Relaxed surfaces of NaAlSi6OC4N14 (P21)

Miller indices refer to the conventional cell with roughly a = 5.5 Å, b = 4.9 Å, c = 27.5 Å, beta = 93.6°. A slab's termination, or an adsorbate's site, needn't be the most stable one. Unless it was free, the lattice is the bulk crystal's, which may come from another functional.

A (001) slab (4 Al, 16 C, 56 N, 4 Na, 4 O and 24 Si atoms), relaxed in r2SCAN with the first 80 atoms held:
108
Lattice="7.3165 0 0 0.8711 7.2645 0 0 0 41.9892" pbc="T T F"
Si 6.436 0.768 12.425
Si 3.574 1.462 12.437
Si 3.213 4.4 12.425
Si 7.668 5.094 12.437
N 5.203 1.911 12.8
N 2.58 2.828 12.776
N 1.98 5.543 12.8
N 6.674 6.46 12.776
N 3.158 0.095 13.408
N 0.533 1.013 13.384
N 7.251 3.727 13.408
N 4.627 4.645 13.384
Si 1.173 2.577 13.747
Si 5.266 6.209 13.747
Si 5.615 3.285 13.76
Si 2.392 6.918 13.76
N 1.653 2.587 15.379
N 5.476 2.827 15.396
N 5.747 6.22 15.379
N 2.253 6.46 15.396
C 1.469 3.01 16.499
C 5.616 3.184 16.546
C 5.563 6.642 16.499
C 2.393 6.816 16.546
N 1.366 3.402 17.644
N 5.46 7.034 17.644
N 5.707 3.472 17.724
N 2.484 7.104 17.724
Na 3.509 3.546 18.774
Al 7.224 3.487 18.772
Al 4.001 7.119 18.772
Na 7.603 7.178 18.774
N 3.331 1.356 19.826
N 7.425 4.988 19.826
N 7.137 2.026 19.897
N 3.914 5.659 19.897
C 3.627 1.401 21.005
C 7.518 1.874 21.04
C 7.721 5.033 21.005
C 4.296 5.507 21.04
N 3.998 1.484 22.156
N 0.604 1.638 22.158
N 0.775 5.116 22.156
N 4.698 5.27 22.158
Si 3.525 1.398 23.792
Si 0.667 2.099 23.794
Si 7.619 5.03 23.792
Si 4.761 5.731 23.794
N 6.986 3.46 24.145
N 3.764 7.092 24.145
N 2.294 2.543 24.167
N 6.388 6.175 24.167
N 0.251 0.729 24.752
N 4.937 1.642 24.752
N 4.344 4.361 24.752
N 1.714 5.274 24.752
Si 5.936 0.288 25.115
Si 5.573 3.209 25.105
Si 2.713 3.92 25.115
Si 2.35 6.841 25.105
O 6.011 3.254 26.669
O 2.63 3.5 26.682
O 2.788 6.886 26.669
O 6.724 7.132 26.682
Si 5.949 0.297 28.246
Si 5.584 3.221 28.236
Si 2.727 3.93 28.246
Si 2.361 6.853 28.236
N 0.265 0.742 28.599
N 4.952 1.654 28.599
N 4.359 4.374 28.599
N 1.729 5.286 28.599
N 2.309 2.556 29.206
N 7.001 3.473 29.185
N 6.403 6.188 29.206
N 3.778 7.105 29.185
Si 3.542 1.404 29.557
Si 0.674 2.114 29.559
Si 7.635 5.036 29.557
Si 4.768 5.747 29.559
N 7.601 4.58 8.4
Na 1.886 6.543 8.435
Al 1.355 2.947 8.456
N 2.87 4.082 8.569
N 2.399 1.354 8.655
N 7.125 1.897 8.66
C 7.478 4.669 9.611
C 2.961 1.21 9.728
C 6.956 1.369 9.738
C 3.291 4.262 9.693
N 6.868 0.727 10.774
N 3.522 1.025 10.79
N 3.737 4.48 10.808
N 7.45 4.634 10.825
N 3.833 1.482 31.216
N 0.627 1.632 31.175
N 0.727 4.929 31.212
N 4.666 5.364 31.229
C 4.432 1.644 32.248
C 0.934 5.6 32.215
C 5.172 5.878 32.227
C 0.548 1.666 32.387
N 5.038 1.753 33.302
N 1.053 6.185 33.267
N 5.69 6.263 33.252
Na 6.438 3.786 33.381
Al 6.225 0.291 33.478
N 0.342 1.61 33.588

A (001) slab (2 Al, 8 C, 28 N, 2 Na, 2 O and 12 Si atoms), relaxed in r2SCAN with the first 38 atoms held:
54
Lattice="4.8558 0 0 0 5.4729 0 0 0 40.9355" pbc="T T F"
Si 1.279 3.644 12.437
Si 3.697 5.324 12.425
N 4.453 3.807 12.776
N 2.024 5.16 12.8
N 4.452 1.071 13.384
N 2.025 2.425 13.408
Si 3.706 2.587 13.747
Si 1.269 0.908 13.76
N 1.519 0.499 15.396
N 4.018 2.954 15.379
C 1.345 0.841 16.546
C 3.579 3.096 16.499
N 3.218 3.28 17.644
N 1.191 1.1 17.724
Al 2.186 2.245 18.772
Na 4.533 4.978 18.774
N 1.197 3.391 19.826
N 3.221 1.21 19.897
C 3.588 1.395 21.04
C 1.359 3.643 21.005
N 4.031 1.539 22.158
N 1.543 3.975 22.156
Si 3.728 1.892 23.794
Si 1.294 3.565 23.792
N 2.049 2.049 24.145
N 4.476 3.404 24.167
N 4.477 0.671 24.752
N 2.049 4.782 24.752
Si 1.298 0.825 25.105
Si 3.724 4.631 25.115
O 1.556 1.183 26.669
O 3.984 4.29 26.682
Si 1.296 0.842 28.236
Si 3.726 4.648 28.246
N 4.477 0.69 28.599
N 2.049 4.802 28.599
N 2.048 2.069 29.185
N 4.477 3.424 29.206
Na 1.682 1.075 7.568
Al 3.818 3.429 7.626
N 3.464 5.133 8.47
N 0.42 2.829 8.701
C 3.694 5.392 9.641
C 0.942 3.072 9.769
N 3.96 0.234 10.782
N 1.561 3.279 10.797
Si 3.719 1.906 29.564
Si 1.302 3.582 29.555
N 4.022 1.501 31.213
N 1.63 3.876 31.22
C 4.036 2.166 32.228
C 0.886 3.935 32.177
N 0.125 3.995 33.145
N 4.084 2.838 33.261
